Relaxed surfaces of Fe13Co2 (C2/m)

Miller indices refer to the conventional cell with roughly a = 12.2 Å, b = 4.1 Å, c = 7.4 Å, beta = 105.8°. A slab's termination, or an adsorbate's site, needn't be the most stable one. Unless it was free, the lattice is the bulk crystal's, which may come from another functional.

A (010) slab (12 Co and 78 Fe atoms, net moment 233.7 μB), relaxed in r2SCAN:
90
Lattice="7.4258 0 0 3.3117 11.6097 0 0 0 24.2134" pbc="T T F"
Fe 1.958 1.529 7.027
Fe 3.021 5.43 7.034
Fe 7.716 6.18 7.034
Fe 8.78 10.081 7.027
Fe 0 0 7.095
Fe 4.703 0.799 7.082
Fe 3.814 3.116 7.112
Fe 8.516 3.841 7.111
Fe 5.806 4.609 7.089
Fe 4.931 7 7.089
Fe 2.221 7.769 7.111
Fe 6.923 8.494 7.112
Fe 6.034 10.811 7.082
Co 6.612 2.312 7.169
Co 4.126 9.297 7.169
Fe 6.047 0.358 9.079
Fe 3.298 1.182 9.082
Fe 0.56 1.948 9.084
Fe 5.255 2.7 9.092
Co 2.474 3.485 9.089
Fe 7.152 4.282 9.083
Fe 4.391 5.017 9.072
Fe 1.656 5.805 9.068
Fe 6.346 6.592 9.072
Fe 3.586 7.327 9.083
Co 8.263 8.125 9.089
Fe 5.482 8.91 9.092
Fe 10.178 9.662 9.084
Fe 7.439 10.428 9.082
Fe 4.69 11.252 9.079
Fe 0 0 11.103
Fe 4.688 0.789 11.102
Fe 1.936 1.527 11.102
Co 6.609 2.319 11.102
Fe 3.82 3.108 11.107
Fe 1.104 3.854 11.106
Fe 5.78 4.624 11.099
Fe 3.026 5.441 11.094
Fe 7.711 6.168 11.094
Fe 4.957 6.985 11.099
Fe 9.634 7.756 11.106
Fe 6.917 8.502 11.107
Co 4.129 9.29 11.102
Fe 8.801 10.083 11.102
Fe 6.05 10.821 11.102
Fe 6.056 0.363 13.119
Fe 3.301 1.181 13.114
Fe 7.978 1.951 13.108
Fe 5.262 2.697 13.107
Co 2.473 3.486 13.112
Fe 7.146 4.278 13.112
Fe 4.394 5.016 13.112
Fe 1.656 5.805 13.111
Fe 6.343 6.594 13.112
Fe 3.592 7.332 13.112
Co 8.265 8.124 13.112
Fe 5.476 8.913 13.107
Fe 2.76 9.658 13.108
Fe 7.436 10.429 13.114
Fe 4.682 11.246 13.119
Fe 0 0 15.146
Fe 4.69 0.788 15.142
Fe 1.93 1.522 15.131
Co 6.607 2.32 15.125
Fe 3.826 3.105 15.121
Fe 8.522 3.857 15.13
Fe 5.783 4.623 15.131
Fe 3.034 5.447 15.135
Fe 7.703 6.163 15.135
Fe 4.954 6.987 15.131
Fe 2.215 7.753 15.13
Fe 6.911 8.505 15.121
Co 4.13 9.289 15.125
Fe 8.807 10.087 15.131
Fe 6.047 10.822 15.142
Co 2.47 3.492 17.045
Co 8.268 8.117 17.045
Fe 3.275 1.195 17.124
Fe 0.565 1.964 17.103
Fe 5.267 2.689 17.102
Fe 4.379 5.006 17.131
Fe 1.656 5.805 17.118
Fe 6.359 6.604 17.131
Fe 5.47 8.921 17.102
Fe 10.172 9.646 17.103
Fe 7.462 10.414 17.124
Fe 6.06 0.375 17.179
Fe 7.124 4.276 17.187
Fe 3.614 7.334 17.187
Fe 4.677 11.235 17.179

A (31-3) slab (12 Co and 78 Fe atoms, net moment 233.4 μB), relaxed in r2SCAN:
90
Lattice="8.5422 0 0 -1.4503 10.0706 0 0 0 24.2832" pbc="T T F"
Fe 7.159 0.008 7.045
Fe 5.647 6.041 7.042
Fe 0.031 2.026 7.139
Fe 2.851 1.99 7.13
Fe 5.66 1.988 7.116
Fe 4.253 4.022 7.114
Fe 1.391 4.067 7.07
Fe 7.148 4.053 7.124
Fe 2.865 6.052 7.094
Fe 7.107 8.03 7.134
Fe 1.405 8.058 7.108
Fe 4.244 8.094 7.137
Fe -0.049 10.055 7.068
Co -0.016 6.054 7.196
Co 2.817 10.067 7.201
Fe 0.002 -0.001 9.104
Fe 2.852 0.013 9.117
Co 1.424 2.007 9.12
Fe 4.28 2.034 9.115
Fe 7.102 1.994 9.098
Fe -0.006 4 9.136
Fe 2.821 4.015 9.106
Fe 5.701 4.033 9.121
Fe 1.404 6.037 9.104
Fe 4.275 6.055 9.115
Fe 7.093 6.064 9.088
Fe 2.814 8.032 9.11
Fe -0.003 8.077 9.12
Co 5.676 8.059 9.111
Fe 4.249 10.057 9.11
Fe 7.141 0.011 11.138
Fe 0.007 2.023 11.136
Fe 2.834 1.994 11.137
Fe 5.695 2.008 11.132
Fe 1.432 4.039 11.134
Fe 4.245 4.002 11.123
Co 7.11 4.018 11.137
Fe -0.028 6.02 11.132
Fe 2.849 6.04 11.149
Fe 7.087 8.043 11.121
Fe 1.419 8.066 11.14
Fe 4.253 8.076 11.111
Fe -0.042 10.048 11.132
Co 2.824 10.068 11.131
Fe 5.678 6.011 11.157
Fe 2.853 0.012 13.126
Co 1.421 2.006 13.147
Fe 7.1 1.984 13.149
Fe -0.017 4.001 13.147
Fe 5.697 4.03 13.146
Fe 1.391 6.013 13.145
Fe 5.662 8.028 13.144
Fe 4.232 10.053 13.134
Fe 0.017 0.003 13.152
Fe 4.287 2.021 13.16
Fe 2.836 4.016 13.151
Co 4.257 6.026 13.152
Fe 7.123 6.046 13.152
Fe 2.828 8.018 13.172
Fe -0.006 8.05 13.163
Fe -0.004 2.024 15.147
Fe 2.831 1.99 15.162
Fe 5.711 2.009 15.178
Fe 1.43 4.03 15.185
Fe 4.251 3.989 15.168
Co 7.108 4.016 15.164
Fe -0.013 6.024 15.179
Fe 2.832 6.037 15.173
Fe 5.68 6.01 15.166
Co 1.405 8.035 15.172
Fe 7.084 8.017 15.163
Fe 4.267 8.061 15.173
Fe -0.011 10.03 15.195
Fe 2.806 10.039 15.169
Fe 5.677 10.056 15.179
Fe -0.042 3.998 17.144
Co 4.264 6.026 17.082
Fe 2.837 8 17.147
Fe -0.026 8.064 17.149
Co -1.445 10.04 17.087
Fe 1.384 1.97 17.159
Fe 4.278 2.001 17.169
Fe 7.14 1.957 17.214
Fe 2.872 4.035 17.167
Fe 5.68 4.033 17.153
Fe 1.372 6.016 17.238
Fe 7.13 6.039 17.215
Fe 5.676 8.035 17.176
Fe 4.216 10.042 17.19
Fe 1.435 10.053 17.241

A (312) slab (12 Co and 78 Fe atoms, net moment 233.8 μB), relaxed in r2SCAN:
90
Lattice="8.5422 0 0 4.2626 10.0954 0 0 0 24.2622" pbc="T T F"
Fe 7.121 2.019 7.01
Fe 7.109 6.056 7.03
Fe 0.017 0.009 7.129
Fe 2.824 0.016 7.091
Fe 4.299 2.025 7.088
Fe 2.775 4.03 7.1
Fe 5.735 4.03 7.145
Fe 8.592 4.033 7.131
Fe 4.292 6.037 7.079
Fe 11.364 8.039 7.063
Fe 5.685 8.069 7.128
Fe 8.576 8.057 7.112
Co 1.416 2.008 7.222
Co 9.958 6.055 7.216
Fe 9.99 10.094 7.157
Fe 4.258 0.003 9.083
Co 7.124 0.002 9.116
Fe 2.857 2.015 9.114
Fe 5.713 2.015 9.105
Fe 8.515 2.015 9.098
Fe 4.253 4.04 9.079
Co 7.122 4.032 9.109
Fe 9.975 4.034 9.141
Fe 5.709 6.039 9.097
Fe 8.522 6.035 9.09
Fe 2.841 6.059 9.104
Fe 4.248 8.081 9.096
Fe 7.129 8.068 9.121
Fe 9.966 8.101 9.132
Fe 5.704 10.081 9.123
Fe 0 0 11.131
Fe 5.681 0.003 11.113
Fe 1.405 2.023 11.112
Co 4.272 2.016 11.121
Fe 7.125 2.017 11.142
Fe 2.862 4.026 11.13
Fe 5.687 4.015 11.097
Fe 8.52 4.043 11.122
Fe 4.284 6.054 11.14
Fe 9.947 6.073 11.127
Fe 5.673 8.079 11.103
Co 8.533 8.082 11.129
Fe 11.402 8.073 11.139
Fe 7.122 10.094 11.139
Fe 7.109 6.081 11.151
Co 1.421 0.001 13.133
Fe 7.094 0.01 13.124
Fe 2.845 2.002 13.111
Fe 5.669 2.029 13.122
Fe 8.549 2.01 13.135
Fe 9.976 4.04 13.141
Fe 7.091 4.057 13.132
Fe 2.829 6.066 13.12
Co 5.682 6.066 13.141
Fe 4.273 8.08 13.15
Fe 7.094 8.084 13.123
Fe 9.954 8.083 13.132
Fe 4.281 0.003 13.159
Fe 4.267 4.068 13.165
Fe 8.549 6.059 13.15
Fe 2.824 0.015 15.141
Fe 8.521 4.049 15.122
Fe 7.097 6.068 15.148
Fe 8.512 8.097 15.139
Co 11.371 8.08 15.147
Fe 12.793 10.077 15.13
Fe 5.706 0.001 15.166
Fe 1.432 2.047 15.172
Fe 4.245 2.044 15.165
Fe 7.113 2.024 15.159
Fe 5.701 4.043 15.183
Co 2.832 4.051 15.153
Fe 4.241 6.068 15.157
Fe 9.981 6.067 15.164
Fe 5.696 8.079 15.18
Co 8.538 2.027 17.046
Co 8.538 6.074 17.04
Fe 4.269 0.013 17.135
Fe 9.904 4.05 17.131
Fe 4.218 4.053 17.117
Fe 4.226 8.084 17.105
Fe 9.937 8.074 17.133
Fe 1.378 0.026 17.15
Fe 7.132 0.044 17.2
Fe 2.845 2.026 17.232
Fe 5.662 2.046 17.183
Fe 7.178 4.053 17.162
Fe 5.655 6.057 17.175
Fe 7.129 8.066 17.171
Fe 2.833 6.064 17.253

A (60-1) slab (12 Co and 78 Fe atoms, net moment 233.6 μB), relaxed in r2SCAN:
90
Lattice="4.0294 0 0 2.0147 21.423 0 0 0 24.2519" pbc="T T F"
Fe 4.029 15.678 7.015
Fe 2.015 19.951 7.026
Fe 4.029 1.402 7.07
Fe 2.015 2.846 7.094
Fe 4.029 4.304 7.111
Fe 2.015 5.721 7.05
Fe 4.029 7.209 7.104
Fe 4.029 9.936 7.102
Fe 2.015 11.499 7.102
Fe 4.029 18.534 7.149
Fe 4.029 21.378 7.13
Co 2.015 8.595 7.226
Co 4.029 12.84 7.234
Fe 2.015 14.223 7.162
Fe 2.015 17.076 7.167
Fe 2.015 1.428 9.057
Fe 4.029 2.844 9.099
Fe 2.015 4.3 9.094
Fe 4.029 5.732 9.065
Fe 2.015 7.141 9.111
Fe 4.029 8.574 9.145
Fe 2.015 10.007 9.119
Fe 4.029 11.417 9.123
Fe 4.029 14.287 9.116
Co 2.015 15.681 9.124
Fe 4.029 17.072 9.103
Fe 2.015 18.581 9.095
Co 4.029 19.976 9.098
Fe 2.015 21.394 9.082
Fe 2.015 12.828 9.159
Fe 2.015 0 11.082
Co 4.029 1.415 11.086
Fe 2.015 2.818 11.089
Fe 4.029 4.32 11.091
Co 2.015 5.717 11.108
Fe 4.029 7.132 11.138
Fe 2.015 8.582 11.121
Fe 4.029 12.857 11.135
Fe 2.015 17.12 11.112
Fe 4.029 18.561 11.101
Fe 2.015 19.973 11.116
Fe 4.029 9.989 11.174
Fe 2.015 11.43 11.181
Fe 2.015 14.275 11.157
Fe 4.029 15.696 11.157
Fe 0 0 13.095
Fe 2.015 1.418 13.117
Fe 4.029 2.845 13.07
Fe 2.015 4.286 13.078
Fe 4.029 5.693 13.131
Fe 2.015 7.143 13.114
Co 4.029 8.558 13.144
Fe 2.015 15.725 13.136
Fe 2.015 18.577 13.14
Fe 4.029 20.002 13.095
Fe 2.015 9.955 13.161
Fe 4.029 11.457 13.163
Co 2.015 12.86 13.166
Fe 4.029 14.275 13.17
Fe 4.029 17.137 13.151
Fe 4.029 1.447 15.093
Fe 2.015 2.857 15.129
Fe 4.029 4.268 15.133
Fe 2.015 5.701 15.107
Fe 4.029 7.134 15.141
Fe 4.029 18.626 15.149
Co 2.015 20.017 15.128
Fe 4.029 21.411 15.136
Fe 2.015 8.543 15.187
Fe 4.029 9.975 15.158
Fe 2.015 11.431 15.153
Fe 4.029 12.847 15.195
Fe 2.015 14.304 15.17
Co 4.029 15.722 15.154
Fe 2.015 17.117 15.157
Co 2.015 1.435 17.018
Co 4.029 5.68 17.026
Fe 4.029 0.052 17.09
Fe 2.015 7.066 17.148
Fe 2.015 9.971 17.141
Fe 4.029 14.32 17.122
Fe 4.029 17.164 17.103
Fe 2.015 18.622 17.085
Fe 4.029 2.776 17.15
Fe 2.015 4.339 17.15
Fe 4.029 8.554 17.202
Fe 4.029 11.429 17.158
Fe 2.015 12.873 17.182
Fe 2.015 15.747 17.226
Fe 4.029 20.02 17.237

A (40-1) slab (8 Co and 52 Fe atoms, net moment 156.4 μB), relaxed in r2SCAN with the first 22 atoms held:
60
Lattice="4.0294 0 0 2.0147 14.4161 0 0 0 25.8771" pbc="T T F"
Fe 4.029 12.438 10.877
Fe 2.015 13.878 11.041
Co 2.015 0.861 11.256
Fe 4.029 2.245 11.452
Fe 2.015 3.73 11.658
Co 4.029 5.114 11.854
Fe 2.015 6.514 12.069
Fe 4.029 7.954 12.234
Fe 2.015 9.342 12.472
Fe 4.029 10.77 12.671
Fe 2.015 12.194 12.827
Fe 4.029 13.594 13.05
Fe 4.029 0.579 13.274
Fe 2.015 2.003 13.43
Fe 4.029 3.43 13.628
Fe 2.015 4.819 13.867
Fe 4.029 6.259 14.031
Co 2.015 7.658 14.246
Fe 4.029 9.043 14.443
Fe 2.015 10.527 14.648
Co 4.029 11.911 14.844
Fe 2.015 13.311 15.059
Fe 2.015 14.342 7.248
Fe 2.015 1.458 7.256
Fe 4.029 2.819 7.511
Fe 2.015 4.273 7.719
Fe 4.029 5.668 7.824
Fe 2.015 7.135 8.082
Co 4.029 8.501 8.376
Fe 2.015 9.855 8.423
Fe 4.029 11.402 8.624
Co 2.015 12.686 8.943
Fe 4.029 14.084 8.985
Fe 4.029 1.13 9.24
Fe 2.015 2.538 9.488
Fe 4.029 3.986 9.679
Fe 2.015 5.408 9.838
Fe 4.029 6.799 10.057
Fe 2.015 8.218 10.281
Fe 4.029 9.643 10.435
Fe 2.015 11.033 10.643
Fe 2.015 0.34 15.227
Fe 4.029 1.727 15.475
Fe 2.015 3.13 15.658
Fe 4.029 4.556 15.817
Fe 2.015 5.971 16.033
Fe 4.029 7.362 16.259
Fe 2.015 8.789 16.417
Fe 4.029 10.238 16.613
Fe 2.015 11.678 16.995
Fe 4.029 13.122 16.997
Co 4.029 0.057 17.159
Fe 2.015 1.382 17.452
Fe 4.029 2.932 17.67
Co 2.015 4.279 17.715
Fe 4.029 5.629 18.023
Fe 2.015 7.083 18.249
Fe 4.029 8.494 18.371
Fe 2.015 9.833 18.651
Fe 4.029 11.345 18.673

A (100) slab (4 Co and 26 Fe atoms, net moment 78.1 μB), relaxed in r2SCAN:
30
Lattice="4.0294 0 0 0 7.4258 0 0 0 25.3399" pbc="T T F"
Fe 0 0.475 7.197
Co 2.015 6.562 7.575
Fe 0 5.258 7.843
Fe 2.015 3.813 8.15
Fe 0 2.536 8.64
Fe 2.015 1.135 8.897
Fe 0 7.167 9.418
Fe 2.015 5.763 9.77
Fe 0 4.404 10.133
Fe 2.015 3.038 10.542
Fe 0 1.653 10.957
Fe 2.015 0.282 11.287
Fe 0 6.318 11.732
Co 2.015 4.948 12.093
Fe 0 3.605 12.467
Fe 2.015 2.164 12.873
Co 0 0.822 13.247
Fe 2.015 6.878 13.608
Fe 0 5.488 14.052
Fe 2.015 4.117 14.383
Fe 0 2.732 14.798
Fe 2.015 1.366 15.207
Fe 0 0.007 15.57
Fe 2.015 6.029 15.922
Fe 0 4.635 16.443
Fe 2.015 3.234 16.7
Fe 0 1.957 17.19
Fe 2.015 0.512 17.497
Co 0 6.633 17.764
Fe 2.015 5.295 18.143

A (110) slab (6 Co and 39 Fe atoms, net moment 118.8 μB), relaxed in r2SCAN with the first 17 atoms held:
45
Lattice="6.3637 0 0 -1.9322 7.17 0 0 0 25.2899" pbc="T T F"
Fe 3.788 2.725 10.607
Fe 3.823 5.585 10.877
Fe 5.697 1.241 11.112
Fe -0.632 4.102 11.382
Fe -0.645 6.948 11.635
Fe 1.26 2.581 11.879
Co 1.253 5.466 12.137
Fe 3.195 1.149 12.398
Fe 3.148 3.988 12.639
Fe 3.156 6.826 12.898
Fe 5.096 2.494 13.157
Fe -1.315 5.334 13.398
Co 0.628 1.017 13.658
Fe 0.621 3.902 13.917
Fe 0.593 6.705 14.161
Fe 2.512 2.381 14.413
Fe 2.547 5.241 14.683
Fe -1.483 6.048 7.13
Fe 0.546 1.609 7.359
Fe 0.573 4.465 7.657
Fe 2.498 0.083 7.852
Fe 2.487 2.911 8.046
Co 2.522 5.813 8.366
Fe 4.477 1.505 8.491
Fe 4.431 4.293 8.775
Fe 6.338 0.016 9.109
Fe 0.005 2.824 9.357
Fe -0.055 5.678 9.585
Co 1.912 1.362 9.847
Fe 1.903 4.244 10.097
Fe 1.871 7.058 10.342
Fe 4.418 0.898 14.938
Fe 4.437 3.753 15.205
Fe 4.434 6.598 15.44
Fe -0.015 2.253 15.692
Co -0.015 5.131 15.926
Fe 1.939 0.799 16.199
Fe 1.871 3.68 16.494
Fe 1.887 6.478 16.766
Fe 3.822 2.131 17.036
Fe 3.811 4.983 17.278
Co 5.777 0.672 17.382
Fe -0.56 3.594 17.648
Fe -0.615 6.355 17.857
Fe 1.299 1.956 18.118

A (11-1) slab (6 Co and 39 Fe atoms, net moment 119.4 μB), relaxed in r2SCAN:
45
Lattice="6.3637 0 0 3.1559 7.8159 0 0 0 23.4798" pbc="T T F"
Fe 4.353 0.944 7.108
Fe 1.729 4.15 7.14
Fe 3.719 5.594 7.114
Fe 6.276 2.459 7.162
Fe 5.601 7.215 7.198
Co 1.909 1.56 8.231
Fe 3.787 3.118 8.169
Fe 5.748 4.699 8.203
Co 7.625 6.259 8.231
Fe 3.167 7.801 8.189
Fe 3.798 0.501 9.415
Fe 5.69 2.061 9.397
Fe 7.611 3.609 9.422
Fe 3.15 5.192 9.4
Fe 5.045 6.746 9.411
Fe 1.276 1.039 10.578
Fe 3.188 2.608 10.562
Fe 5.09 4.148 10.591
Fe 6.978 5.75 10.562
Fe 8.903 7.288 10.574
Fe 5.088 1.554 11.74
Co 6.992 3.112 11.744
Fe 2.516 4.669 11.731
Fe 4.452 6.254 11.749
Co 6.341 7.812 11.736
Fe 0.625 0.499 12.917
Fe 2.536 2.068 12.902
Fe 4.429 3.635 12.906
Fe 6.354 5.173 12.918
Fe 8.242 6.775 12.889
Fe 4.486 1.046 14.083
Fe 6.378 2.606 14.065
Fe 1.923 4.178 14.069
Fe 3.818 5.731 14.08
Fe 5.721 7.315 14.057
Co 1.903 1.547 15.249
Co 5.707 4.664 15.249
Fe 3.801 3.123 15.291
Fe 7.584 6.225 15.277
Fe 3.181 7.805 15.311
Fe 3.9 0.648 16.317
Fe 7.732 3.708 16.282
Fe 5.239 6.773 16.34
Fe 5.823 2.163 16.372
Fe 3.249 5.329 16.366

A (10-1) slab (6 Co and 39 Fe atoms, net moment 119.9 μB), relaxed in r2SCAN:
45
Lattice="4.0294 0 0 0 12.3171 0 0 0 23.5049" pbc="T T F"
Fe 0 1.477 7.121
Fe 0 6.425 7.121
Fe 0 11.338 7.121
Fe 0 3.964 7.178
Fe 0 8.87 7.175
Fe 2.015 2.508 8.198
Co 2.015 4.945 8.228
Fe 2.015 7.393 8.196
Co 2.015 9.859 8.215
Fe 2.015 12.313 8.203
Fe 0 0.799 9.431
Fe 0 3.258 9.417
Fe 0 5.725 9.425
Fe 0 8.183 9.421
Fe 0 10.651 9.385
Fe 2.015 1.672 10.578
Fe 2.015 4.126 10.586
Fe 2.015 6.595 10.577
Fe 2.015 9.043 10.567
Fe 2.015 11.52 10.609
Co 0 4.94 11.75
Fe 0 9.892 11.742
Co 0 0.021 11.755
Fe 0 2.48 11.752
Fe 0 7.385 11.763
Fe 2.015 0.834 12.918
Fe 2.015 3.289 12.927
Fe 2.015 5.758 12.896
Fe 2.015 8.235 12.937
Fe 2.015 10.683 12.928
Fe 0 1.703 14.088
Fe 0 4.162 14.073
Fe 0 6.627 14.12
Fe 0 9.095 14.084
Fe 0 11.553 14.08
Co 2.015 0.015 15.277
Fe 2.015 2.453 15.307
Fe 2.015 4.965 15.302
Co 2.015 7.418 15.29
Fe 2.015 9.885 15.308
Fe 0 0.997 16.327
Fe 0 8.408 16.33
Fe 0 3.484 16.384
Fe 0 5.94 16.384
Fe 0 10.852 16.384

A (20-1) slab (8 Co and 52 Fe atoms, net moment 158.4 μB), relaxed in r2SCAN:
60
Lattice="4.0294 0 0 0 16.3693 0 0 0 24.6733" pbc="T T F"
Fe 0 16.29 7.209
Fe 2.015 13.097 7.517
Fe 0 4.754 7.574
Fe 2.015 1.334 7.726
Fe 0 9.399 7.891
Co 2.015 5.99 8.23
Co 0 14.176 8.252
Fe 0 2.431 8.499
Fe 2.015 10.737 8.453
Fe 2.015 15.418 8.723
Fe 0 7.125 8.852
Fe 2.015 3.749 9.061
Fe 0 11.921 9.054
Fe 2.015 8.488 9.358
Fe 0 0.278 9.521
Fe 0 4.947 9.905
Fe 2.015 13.151 9.883
Fe 2.015 1.502 10.234
Fe 0 9.674 10.232
Fe 2.015 6.248 10.57
Fe 0 14.424 10.598
Fe 0 2.739 10.967
Fe 2.015 10.929 10.951
Co 0 7.468 11.287
Co 2.015 15.652 11.274
Fe 2.015 4.017 11.611
Fe 0 12.189 11.612
Fe 0 0.488 11.977
Fe 2.015 8.678 11.96
Fe 0 5.235 12.345
Fe 2.015 13.419 12.329
Fe 2.015 1.797 12.696
Fe 0 9.976 12.714
Fe 2.015 6.466 13.062
Fe 0 14.638 13.062
Co 0 3.003 13.399
Co 2.015 11.187 13.387
Fe 0 7.726 13.722
Fe 2.015 15.915 13.707
Fe 2.015 4.23 14.076
Fe 0 12.407 14.103
Fe 0 0.783 14.439
Fe 2.015 8.981 14.441
Fe 0 5.503 14.791
Fe 2.015 13.707 14.769
Fe 2.015 2.007 15.152
Fe 0 10.167 15.316
Fe 2.015 6.734 15.619
Fe 0 14.905 15.612
Fe 2.015 11.53 15.821
Fe 0 3.237 15.95
Fe 0 7.918 16.221
Fe 2.015 16.224 16.174
Co 2.015 4.479 16.421
Co 0 12.665 16.443
Fe 2.015 9.255 16.782
Fe 0 0.952 16.947
Fe 2.015 13.901 17.1
Fe 0 5.558 17.157
Fe 2.015 2.365 17.464

A (31-1) slab (8 Co and 52 Fe atoms, net moment 160.1 μB), relaxed in r2SCAN with the first 24 atoms held:
60
Lattice="8.429 0 0 4.1201 7.3758 0 0 0 24.7808" pbc="T T F"
Fe 4.608 1.056 10.427
Fe 3.157 3.49 10.446
Fe 10.131 5.97 10.419
Fe 9.134 2.088 10.976
Fe 7.74 4.533 11.004
Co 6.278 6.994 10.992
Co 5.308 3.121 11.55
Fe 3.846 5.582 11.538
Fe 6.76 0.651 11.566
Fe 2.858 1.683 12.115
Fe 9.884 4.145 12.123
Fe 8.429 6.625 12.096
Fe 0.488 0.275 12.678
Fe 7.466 2.739 12.668
Fe 6.015 5.203 12.657
Fe 5.048 1.334 13.212
Fe 3.645 3.795 13.221
Fe 10.623 6.229 13.24
Co 9.624 2.358 13.786
Fe 8.171 4.827 13.769
Fe 6.777 7.272 13.797
Fe 7.192 0.945 14.332
Co 4.345 5.86 14.344
Fe 5.797 3.39 14.36
Fe 6.492 2.168 7.181
Fe 5.061 4.607 7.162
Fe 11.999 7.062 7.151
Fe 4.083 0.748 7.7
Fe 2.649 3.197 7.669
Fe 9.586 5.659 7.679
Fe 8.732 1.81 8.105
Fe 5.828 6.748 8.086
Co 7.213 4.238 8.218
Co 6.249 0.372 8.733
Fe 4.808 2.829 8.734
Fe 3.394 5.292 8.727
Fe 2.413 1.403 9.318
Fe 9.392 3.882 9.285
Fe 7.936 6.323 9.303
Fe 0.008 0.002 9.864
Fe 6.989 2.458 9.864
Fe 5.57 4.922 9.873
Fe 3.336 1.983 14.915
Fe 10.319 4.398 14.923
Fe 8.908 6.895 14.925
Fe 0.951 0.563 15.451
Fe 7.95 3.02 15.504
Fe 6.505 5.496 15.48
Fe 4.107 4.098 16.029
Fe 11.122 6.52 16.003
Fe 5.559 1.614 16.057
Co 8.687 5.126 16.561
Fe 3.068 0.183 16.683
Fe 1.624 2.606 16.723
Co 7.767 1.074 17.032
Fe 6.31 3.791 17.147
Fe 4.878 6.2 17.2
Fe 3.916 2.327 17.631
Fe 10.857 4.764 17.603
Fe 9.436 7.197 17.614

A (310) slab (8 Co and 52 Fe atoms, net moment 159.8 μB), relaxed in r2SCAN with the first 24 atoms held:
60
Lattice="7.4258 0 0 1.6559 8.3802 0 0 0 24.7754" pbc="T T F"
Fe 3.82 2.152 10.424
Fe 4.394 4.927 10.444
Fe 4.957 7.747 10.417
Co 6.608 1.607 10.992
Fe 7.148 4.418 10.973
Fe 7.709 7.176 11.011
Co 2.474 3.867 11.547
Fe 3.028 6.678 11.529
Fe 1.934 1.056 11.566
Fe 4.688 0.547 12.096
Fe 5.262 3.322 12.115
Fe 5.781 6.108 12.123
Fe 0 0 12.665
Fe 7.975 2.806 12.652
Fe 1.106 5.574 12.679
Fe 3.301 2.273 13.208
Fe 3.82 5.059 13.215
Fe 4.394 7.833 13.235
Fe 6.054 1.702 13.802
Co 6.608 4.513 13.783
Fe 7.148 7.325 13.765
Fe 1.372 1.204 14.32
Co 2.474 6.773 14.339
Fe 1.934 3.962 14.357
Fe 1.701 2.554 7.157
Fe 2.222 5.377 7.164
Fe 2.795 8.145 7.172
Fe 4.405 2.027 7.703
Fe 4.975 4.828 7.676
Fe 5.58 7.627 7.674
Fe 7.096 1.514 8.084
Fe 7.657 4.279 8.112
Co 8.297 7.09 8.214
Co 2.487 0.955 8.733
Fe 3.015 3.762 8.726
Fe 3.614 6.544 8.732
Fe 5.26 0.419 9.308
Fe 5.778 3.204 9.318
Fe 6.352 6.023 9.285
Fe 1.088 2.668 9.878
Fe 1.648 5.476 9.866
Fe 2.201 8.287 9.858
Fe 4.141 0.642 14.927
Fe 4.707 3.448 14.911
Fe 5.264 6.216 14.913
Fe 6.861 0.095 15.476
Fe 7.438 2.918 15.491
Fe 7.974 5.726 15.457
Fe 2.729 2.356 16.048
Fe 3.279 5.198 16.019
Fe 3.798 7.945 16.013
Co 6.569 7.417 16.563
Fe 5.563 1.847 16.694
Fe 6.102 4.637 16.685
Co 0.802 1.185 17.014
Fe 1.355 4.169 17.127
Fe 1.794 6.93 17.204
Fe 3.553 0.741 17.611
Fe 4.062 3.58 17.611
Fe 4.622 6.377 17.613

A (11-2) slab (8 Co and 52 Fe atoms, net moment 158.1 μB), relaxed in r2SCAN:
60
Lattice="6.3637 0 0 1.8802 9.9992 0 0 0 24.8669" pbc="T T F"
Fe 5.04 6.708 7.217
Fe 3.727 2.862 7.382
Fe 4.555 9.218 7.505
Fe 3.058 5.296 7.632
Co 1.853 1.471 7.94
Fe 2.608 7.672 7.912
Fe 1.232 3.804 8.159
Fe 8.22 9.98 8.316
Fe 7.038 6.233 8.559
Fe 5.74 2.315 8.725
Fe 5.124 4.694 8.948
Co 6.376 8.505 8.907
Fe 3.846 0.867 9.172
Fe 4.46 7.069 9.442
Fe 3.193 3.261 9.601
Fe 3.785 9.411 9.771
Fe 2.523 5.591 9.987
Fe 1.286 1.789 10.169
Fe 1.887 7.959 10.333
Co 6.985 4.137 10.518
Fe 5.75 0.32 10.686
Fe 6.347 6.466 10.921
Fe 5.085 2.673 11.067
Fe 5.706 8.881 11.232
Fe 4.426 5.014 11.427
Co 3.185 1.214 11.608
Fe 3.821 7.388 11.821
Fe 2.522 3.557 11.979
Fe 3.178 9.757 12.157
Fe 1.927 5.934 12.333
Fe 0.61 2.092 12.534
Fe 7.603 8.268 12.71
Fe 6.379 4.469 12.888
Fe 5.079 0.639 13.046
Co 5.716 6.812 13.259
Fe 4.474 3.013 13.44
Fe 5.074 9.145 13.634
Fe 3.815 5.354 13.8
Fe 2.554 1.56 13.946
Fe 3.151 7.707 14.181
Co 1.916 3.89 14.349
Fe 0.649 0.068 14.534
Fe 1.251 6.237 14.698
Fe 6.377 2.435 14.88
Fe 6.995 8.614 15.096
Fe 5.707 4.765 15.266
Fe 4.44 0.958 15.425
Fe 5.054 7.159 15.695
Fe 3.776 3.332 15.918
Co 4.405 9.521 15.96
Fe 3.161 5.712 16.142
Fe 1.862 1.794 16.308
Fe 2.56 8.045 16.551
Fe 1.305 4.222 16.708
Co 7.047 6.555 16.927
Fe 6.293 0.354 16.955
Fe 5.843 2.731 17.235
Fe 6.226 8.807 17.362
Fe 5.174 5.164 17.485
Fe 3.86 1.318 17.65
